Relaxed point defects in LaYO4 (Cm)

Each is one defect in a periodic cell, named by the atoms that it adds and removes. Nearby atoms may have rearranged, and its site needn't be the most stable one. Unless it was free, the lattice is the bulk crystal's, which may come from another functional.

O in place of one La atom (La8O37Y9, charge +2, atomic moments summing to 0.9 μB), loosely relaxed in r2SCAN:
54
Lattice="5.7692 3.9813 6.3897 4.2204 -5.9719 -6.4053 4.2204 5.9719 -6.4053" pbc="T T T"
O 8.609 0.023 -10.565
Y 7.268 2.079 -9.928
O 6.545 0 -8.844
O 9.706 1.962 -8.708
O 5.269 -3.962 -7.863
O 5.374 0.011 -7.907
O 8.521 2.014 -7.808
O 5.264 3.958 -7.82
La 7.54 -0.008 -6.453
La 4.229 2.023 -6.384
La 10.932 1.999 -6.372
La 7.564 3.938 -6.421
O 6.457 -2.024 -5.78
O 9.801 0.006 -5.765
O 9.804 3.975 -5.758
O 6.54 2.002 -5.727
O 6.043 5.983 -5.647
O 4.684 5.978 -5.516
O 4.18 -1.965 -3.964
O 7.542 4.087 -4.005
O 7.515 -0.084 -3.926
O 4.27 1.934 -3.915
O 10.84 1.968 -3.926
O 10.824 6.002 -3.933
Y 6.331 -2.006 -3.55
Y 3.147 0.006 -3.516
Y 9.757 -0.006 -3.496
Y 6.476 1.974 -3.467
Y 3.079 3.869 -3.48
Y 9.805 3.978 -3.482
Y 6.665 5.991 -3.254
O 2.154 -1.995 -2.288
O 2.193 1.981 -2.323
O 8.801 2.014 -2.35
O 5.454 4.065 -2.323
O 8.836 5.979 -2.267
O 8.87 -2.015 -2.19
O 5.476 -0.058 -2.234
O 7.724 -2.033 -1.493
O 4.251 -0.022 -1.379
O 7.629 2.015 -1.414
O 4.313 3.956 -1.369
O 7.709 5.968 -1.274
La 9.94 1.944 -0.092
La 3.311 2.021 -0.058
La 6.69 -0.009 -0.016
La 6.649 3.969 -0.008
O 5.548 1.979 0.623
O 8.952 3.985 0.6
O 8.837 0.118 0.7
O 8.869 7.83 0.753
O 3.321 1.961 2.415
O 6.647 3.962 2.426
Y 5.569 1.995 2.893

O in place of one La atom (La8O37Y9, charge -4, atomic moments summing to 0.9 μB), loosely relaxed in r2SCAN:
54
Lattice="5.7692 3.9813 6.3897 4.2204 -5.9719 -6.4053 4.2204 5.9719 -6.4053" pbc="T T T"
O 8.35 -0.119 -9.993
Y 7.498 1.932 -9.997
O 6.329 -0.056 -8.668
O 9.725 2.022 -8.667
O 5.277 -3.891 -7.908
O 5.291 3.775 -7.896
O 5.121 -0.06 -7.763
O 8.552 1.981 -7.756
La 7.575 -0.009 -6.518
La 7.48 3.918 -6.493
La 4.244 -2.129 -6.375
La 10.944 2.005 -6.448
O 6.564 -1.908 -5.789
O 9.827 -0.034 -5.784
O 6.446 1.919 -5.777
O 9.759 3.915 -5.763
O 6.787 5.831 -5.719
O 5.301 -4.083 -4.923
O 7.557 0.013 -3.993
O 4.244 1.916 -3.986
O 10.817 1.968 -3.96
O 10.796 5.9 -3.953
O 4.242 -1.867 -3.932
O 7.517 3.868 -3.93
Y 6.315 6.024 -3.599
Y 6.475 -1.995 -3.506
Y 9.754 -0.068 -3.465
Y 3.102 -0.015 -3.515
Y 6.441 1.944 -3.496
Y 3.095 3.929 -3.507
Y 9.734 3.949 -3.484
O 2.246 -2.09 -2.414
O 8.771 -1.995 -2.385
O 2.237 1.984 -2.404
O 5.538 0.001 -2.31
O 8.845 1.924 -2.267
O 5.513 3.874 -2.295
O 8.805 5.936 -2.32
O 7.572 -1.993 -1.495
O 4.312 -0.028 -1.451
O 7.574 5.937 -1.46
O 7.617 1.944 -1.41
O 4.32 3.874 -1.382
La 6.616 3.919 -0.069
La 9.944 5.958 -0.07
La 6.601 -0.062 -0.013
La 3.156 1.903 -0.016
O 8.871 3.936 0.599
O 8.707 0.126 0.663
O 5.534 1.965 0.658
O 8.836 7.781 0.694
O 6.643 3.943 2.413
O 3.35 1.997 2.499
Y 5.556 1.966 2.951

O in place of one Y atom (La9O37Y8, charge +1, atomic moments summing to 1.7 μB), loosely relaxed in r2SCAN:
54
Lattice="5.7692 3.9813 6.3897 4.2204 -5.9719 -6.4053 4.2204 5.9719 -6.4053" pbc="T T T"
O 8.48 0.077 -10.133
Y 7.185 2.138 -9.848
O 9.601 0.287 -9.269
O 9.635 1.684 -8.912
O 6.41 0.001 -8.706
O 8.616 1.968 -7.878
O 5.241 -3.931 -7.804
O 5.213 0.032 -7.801
O 5.178 3.916 -7.781
La 7.58 -0.01 -6.46
La 4.223 -1.996 -6.397
La 10.925 2.006 -6.407
La 4.305 1.998 -6.326
La 7.565 4.014 -6.336
O 6.457 -1.924 -5.805
O 9.86 0.012 -5.797
O 6.521 1.938 -5.786
O 9.885 3.959 -5.771
O 7.602 -0.003 -4.004
O 10.91 1.953 -3.982
O 7.717 3.698 -3.992
O 4.225 -1.987 -3.904
O 4.242 1.974 -3.947
O 10.806 5.995 -3.947
Y 6.515 -1.902 -3.533
Y 9.813 -0.007 -3.493
Y 6.538 1.927 -3.491
Y 9.814 3.931 -3.486
Y 3.157 0 -3.408
Y 3.073 3.868 -3.431
O 5.573 0.004 -2.293
O 2.232 1.993 -2.256
O 8.725 5.988 -2.341
O 2.168 -1.98 -2.239
O 8.902 -1.919 -2.23
O 8.895 1.918 -2.249
O 5.487 3.745 -2.196
O 7.661 -2.023 -1.405
O 4.39 -0.004 -1.382
O 7.702 1.972 -1.383
O 4.362 3.92 -1.398
O 7.767 5.989 -1.405
La 0.065 0.018 -0.046
La 6.666 -0.004 -0.042
La 6.718 3.974 0.011
La 3.334 1.958 0.103
O 2.261 -0.018 0.394
O 5.67 2.006 0.626
O 8.922 -0.037 0.723
O 8.962 4.001 0.666
O 8.962 8.014 0.734
O 3.48 2.31 2.388
O 6.7 4.013 2.46
Y 5.563 2.076 2.906

O in place of one Y atom (La9O37Y8, charge +3), loosely relaxed in r2SCAN:
54
Lattice="5.7692 3.9813 6.3897 4.2204 -5.9719 -6.4053 4.2204 5.9719 -6.4053" pbc="T T T"
O 8.587 0.098 -10.027
Y 7.165 2.164 -9.849
O 9.721 1.817 -8.769
O 6.395 0 -8.73
O 8.61 1.915 -7.934
O 5.18 -3.923 -7.83
O 5.23 0.015 -7.815
O 5.157 3.922 -7.791
La 4.204 -1.998 -6.367
La 7.538 -0.013 -6.442
La 4.243 1.997 -6.357
La 10.939 1.981 -6.378
La 7.544 4.009 -6.316
O 6.44 -1.954 -5.792
O 9.804 0.019 -5.787
O 6.472 1.963 -5.777
O 9.865 3.948 -5.776
O 7.534 -0.007 -3.989
O 10.881 1.928 -3.951
O 4.19 -1.977 -3.902
O 4.189 1.951 -3.934
O 7.716 3.683 -3.92
O 10.804 6.007 -3.949
Y 6.448 -1.915 -3.524
Y 9.742 -0.02 -3.519
Y 6.438 1.927 -3.498
Y 9.838 3.955 -3.497
Y 3.097 -0.007 -3.438
Y 3.044 3.828 -3.408
O 5.56 6.28 -3.121
O 8.822 -1.95 -2.258
O 5.521 0.001 -2.266
O 8.759 5.997 -2.276
O 2.14 -1.976 -2.228
O 8.831 1.923 -2.248
O 2.173 1.97 -2.217
O 5.504 3.839 -2.214
O 7.626 -2.003 -1.416
O 4.357 -0.013 -1.389
O 7.669 1.943 -1.416
O 4.348 3.932 -1.427
O 7.776 6.03 -1.343
La 6.653 -0.009 -0.014
La 6.68 4.009 -0.027
La 3.322 1.955 0.093
O 2.244 -0.018 0.407
O 5.643 2.018 0.62
O 8.931 -0.054 0.749
O 8.932 3.983 0.653
O 8.988 8.051 0.777
O 3.438 2.276 2.424
O 6.655 4.013 2.457
Y 5.558 2.048 2.898
La 5.821 4.005 6.3

O in place of one Y atom (La9O37Y8, charge -1), loosely relaxed in r2SCAN:
54
Lattice="5.7692 3.9813 6.3897 4.2204 -5.9719 -6.4053 4.2204 5.9719 -6.4053" pbc="T T T"
O 8.497 0.038 -10.178
Y 7.226 2.135 -9.827
O 9.475 0.076 -9.221
O 6.439 -0.001 -8.739
O 9.589 1.929 -8.743
O 5.213 -3.934 -7.801
O 5.25 -0.024 -7.815
O 8.538 2.09 -7.781
O 5.196 3.959 -7.788
La 7.55 -0.012 -6.476
La 10.924 1.966 -6.444
La 7.542 3.998 -6.302
O 6.416 -1.926 -5.79
O 9.806 0.01 -5.779
O 6.453 1.922 -5.793
O 9.885 3.982 -5.764
O 7.569 -0.004 -3.986
O 10.89 1.934 -3.966
O 7.704 3.655 -4.017
O 10.852 6.006 -3.953
O 4.193 -1.97 -3.918
O 4.186 1.945 -3.945
Y 6.476 -1.929 -3.518
Y 9.785 -0.014 -3.496
Y 6.468 1.949 -3.505
Y 9.766 3.965 -3.472
Y 3.106 -0.002 -3.442
Y 3.071 3.84 -3.402
O 2.181 -1.959 -2.255
O 5.565 -0.002 -2.284
O 2.2 1.964 -2.264
O 5.386 3.929 -2.325
O 8.9 -1.93 -2.234
O 8.898 1.923 -2.246
O 8.896 5.972 -2.22
O 7.661 -2.007 -1.4
O 4.367 -0.01 -1.387
O 7.668 1.973 -1.397
O 4.298 3.874 -1.352
O 7.784 6.017 -1.234
La 0.07 0.016 -0.063
La 6.671 4.016 -0.106
La 6.672 -0.001 -0.027
La 9.955 1.98 -0.021
La 9.97 5.965 -0.044
La 3.333 1.978 0.079
O 2.258 0.001 0.374
O 5.659 1.989 0.622
O 8.917 3.959 0.649
O 8.945 -0.05 0.744
O 8.975 8.04 0.759
O 3.468 2.329 2.374
O 6.664 4.006 2.432
Y 5.525 2.022 2.922

O in place of one Y atom (La9O37Y8, charge -3), loosely relaxed in r2SCAN:
54
Lattice="5.7692 3.9813 6.3897 4.2204 -5.9719 -6.4053 4.2204 5.9719 -6.4053" pbc="T T T"
O 9.261 0.95 -10.477
O 8.142 -0.01 -10.324
Y 7.344 2.066 -9.873
O 6.401 -0.031 -8.655
O 9.465 2.932 -8.102
O 5.263 -3.957 -7.761
O 8.525 1.843 -7.781
O 5.261 3.889 -7.782
O 5.218 -0.053 -7.733
La 7.56 -0.044 -6.42
La 10.959 1.941 -6.44
La 7.679 3.864 -6.39
La 4.376 5.97 -6.313
O 6.445 -1.971 -5.752
O 9.832 -0.036 -5.733
O 6.44 1.871 -5.734
O 9.988 3.95 -5.646
O 4.186 -1.945 -4.003
O 7.755 3.611 -4.037
O 7.609 -0.053 -3.946
O 4.193 1.911 -3.941
O 10.947 1.887 -3.928
O 10.889 5.982 -3.936
Y 6.446 -1.988 -3.464
Y 9.817 -0.052 -3.452
Y 6.482 1.946 -3.484
Y 9.807 3.944 -3.452
Y 3.12 -0.029 -3.433
Y 3.155 3.843 -3.403
O 2.235 -2.012 -2.271
O 5.619 -0.006 -2.31
O 5.427 3.803 -2.265
O 9.024 -1.954 -2.151
O 2.244 1.948 -2.235
O 8.936 1.891 -2.247
O 8.911 5.947 -2.229
O 7.74 -2.013 -1.394
O 4.417 -0.013 -1.415
O 7.703 1.967 -1.403
O 4.285 3.854 -1.297
O 7.775 5.982 -1.266
La 6.665 3.984 -0.126
La 6.675 -0.045 -0.024
La 9.979 1.977 -0.018
La 9.988 5.94 -0.039
La 3.346 1.928 0.137
O 2.414 -0.125 0.187
O 8.886 0.013 0.608
O 5.68 1.971 0.644
O 8.892 3.961 0.641
O 8.993 7.945 0.711
O 3.529 2.32 2.434
O 6.698 3.977 2.452
Y 5.593 1.992 2.957

O in place of one Y atom (La9O37Y8, charge -5), loosely relaxed in r2SCAN:
54
Lattice="5.7692 3.9813 6.3897 4.2204 -5.9719 -6.4053 4.2204 5.9719 -6.4053" pbc="T T T"
O 8.343 0.064 -10.24
Y 7.265 2.075 -9.764
O 9.806 2.156 -8.592
O 6.412 0.091 -8.435
O 5.236 3.991 -7.792
O 5.163 -0.066 -7.666
O 8.604 2.057 -7.711
O 4.948 -3.968 -7.324
La 4.327 1.937 -6.486
La 10.979 1.948 -6.442
La 4.221 -5.889 -6.339
La 4.218 -2.01 -6.34
La 7.698 -0.018 -6.338
La 7.62 4.019 -6.329
O 6.639 1.949 -5.834
O 9.944 3.989 -5.757
O 6.479 -1.902 -5.744
O 9.946 -0.011 -5.691
O 12.724 3.935 -4.41
O 4.534 1.877 -4.131
O 7.805 3.696 -4.016
O 4.283 -1.943 -3.868
O 7.639 -0.023 -3.909
O 10.918 1.977 -3.925
O 10.808 6.032 -3.859
Y 6.507 -1.965 -3.453
Y 3.174 0.078 -3.472
Y 6.623 1.934 -3.489
Y 3.244 3.799 -3.507
Y 9.89 3.946 -3.459
Y 10.167 -0.023 -3.209
O 2.39 1.972 -2.734
O 5.459 3.787 -2.261
O 2.256 -1.956 -2.225
O 8.969 -1.992 -2.213
O 5.62 0.013 -2.223
O 8.961 1.956 -2.239
O 8.891 5.977 -2.246
O 4.384 0.017 -1.374
O 7.738 1.982 -1.371
O 7.75 -1.943 -1.344
O 4.299 3.931 -1.33
O 7.794 5.931 -1.237
La 3.184 1.989 -0.072
La 6.676 3.993 -0.078
La 6.68 0.033 0.045
O 2.277 -0.018 0.438
O 5.599 1.989 0.599
O 9.032 7.812 0.608
O 8.881 4.001 0.676
O 8.784 0.217 0.856
O 3.443 2.287 2.328
O 6.683 3.898 2.458
Y 5.489 2.015 2.913

O in place of one Y atom (La9O37Y8, charge -2, atomic moments summing to 0.9 μB), loosely relaxed in r2SCAN:
54
Lattice="5.7692 3.9813 6.3897 4.2204 -5.9719 -6.4053 4.2204 5.9719 -6.4053" pbc="T T T"
O 9.341 1.112 -10.513
O 8.535 0.067 -10.243
Y 7.269 2.114 -9.817
O 6.499 -0.029 -8.722
O 9.463 2.947 -8.081
O 5.249 -3.961 -7.771
O 5.305 -0.065 -7.812
O 8.519 1.846 -7.811
O 5.233 3.875 -7.8
La 7.571 -0.043 -6.421
La 10.951 1.948 -6.426
La 7.675 3.856 -6.386
O 6.428 -1.975 -5.747
O 9.832 -0.026 -5.737
O 6.422 1.871 -5.735
O 9.978 3.963 -5.629
O 4.155 -1.961 -3.993
O 7.589 -0.051 -3.952
O 7.729 3.62 -4.029
O 4.176 1.907 -3.945
O 10.935 1.882 -3.921
O 10.883 5.989 -3.926
Y 6.434 -1.987 -3.458
Y 9.804 -0.057 -3.473
Y 6.465 1.936 -3.477
Y 3.116 -0.033 -3.441
Y 3.127 3.791 -3.371
Y 9.785 3.938 -3.437
O 2.217 -1.997 -2.261
O 5.604 -0.014 -2.289
O 5.392 3.834 -2.275
O 8.998 -1.969 -2.218
O 2.231 1.93 -2.237
O 8.926 1.892 -2.236
O 8.896 5.936 -2.217
O 7.753 -2.016 -1.396
O 4.403 -0.023 -1.396
O 7.695 1.946 -1.389
O 4.269 3.839 -1.284
O 7.764 6.01 -1.254
La 0.137 -0.044 -0.063
La 6.662 3.992 -0.118
La 6.686 -0.053 -0.017
La 9.97 1.963 -0.01
La 9.973 5.947 -0.038
La 3.33 1.911 0.137
O 2.358 -0.146 0.206
O 5.667 1.954 0.633
O 8.91 3.956 0.614
O 8.932 -0.073 0.691
O 9.012 8.011 0.773
O 3.484 2.283 2.433
O 6.694 3.967 2.44
Y 5.563 1.987 2.931

O in place of one Y atom (La9O37Y8, charge -4, atomic moments summing to 0.9 μB), loosely relaxed in r2SCAN:
54
Lattice="5.7692 3.9813 6.3897 4.2204 -5.9719 -6.4053 4.2204 5.9719 -6.4053" pbc="T T T"
O 8.326 0.038 -10.281
Y 7.303 2.069 -9.796
O 9.762 2.153 -8.597
O 6.443 0.028 -8.48
O 5.242 3.97 -7.783
O 5.205 -0.033 -7.676
O 8.568 2.058 -7.708
O 5.022 -3.954 -7.52
La 10.977 1.956 -6.459
La 4.255 -5.917 -6.383
La 4.249 -1.978 -6.376
La 7.666 0.001 -6.353
La 4.283 1.935 -6.448
La 7.606 3.998 -6.308
O 6.561 1.94 -5.77
O 9.947 3.987 -5.75
O 6.492 -1.906 -5.73
O 9.917 0 -5.702
O 12.699 3.967 -4.467
O 4.38 1.901 -4.026
O 7.803 3.681 -4.008
O 4.266 -1.938 -3.882
O 7.662 -0.01 -3.889
O 10.92 1.939 -3.921
O 10.852 6.034 -3.889
Y 6.563 1.959 -3.467
Y 3.18 3.883 -3.467
Y 9.887 3.95 -3.463
Y 6.502 -1.974 -3.442
Y 3.145 0.018 -3.435
Y 9.976 -0.017 -3.326
O 2.417 1.972 -2.5
O 5.473 3.815 -2.26
O 2.249 -1.97 -2.233
O 8.965 -1.99 -2.22
O 5.637 0.005 -2.221
O 8.959 1.971 -2.234
O 8.914 5.968 -2.238
O 7.746 -1.968 -1.351
O 4.409 -0.012 -1.361
O 7.731 1.997 -1.376
O 4.319 3.949 -1.323
O 7.806 5.937 -1.24
La 6.676 3.998 -0.091
La 6.728 0.016 0.035
La 3.27 1.987 -0.013
O 2.288 -0.013 0.418
O 5.641 1.98 0.611
O 9.035 7.837 0.623
O 8.885 3.978 0.694
O 8.907 0.18 0.766
O 3.476 2.289 2.358
O 6.684 3.947 2.473
Y 5.528 2.011 2.926
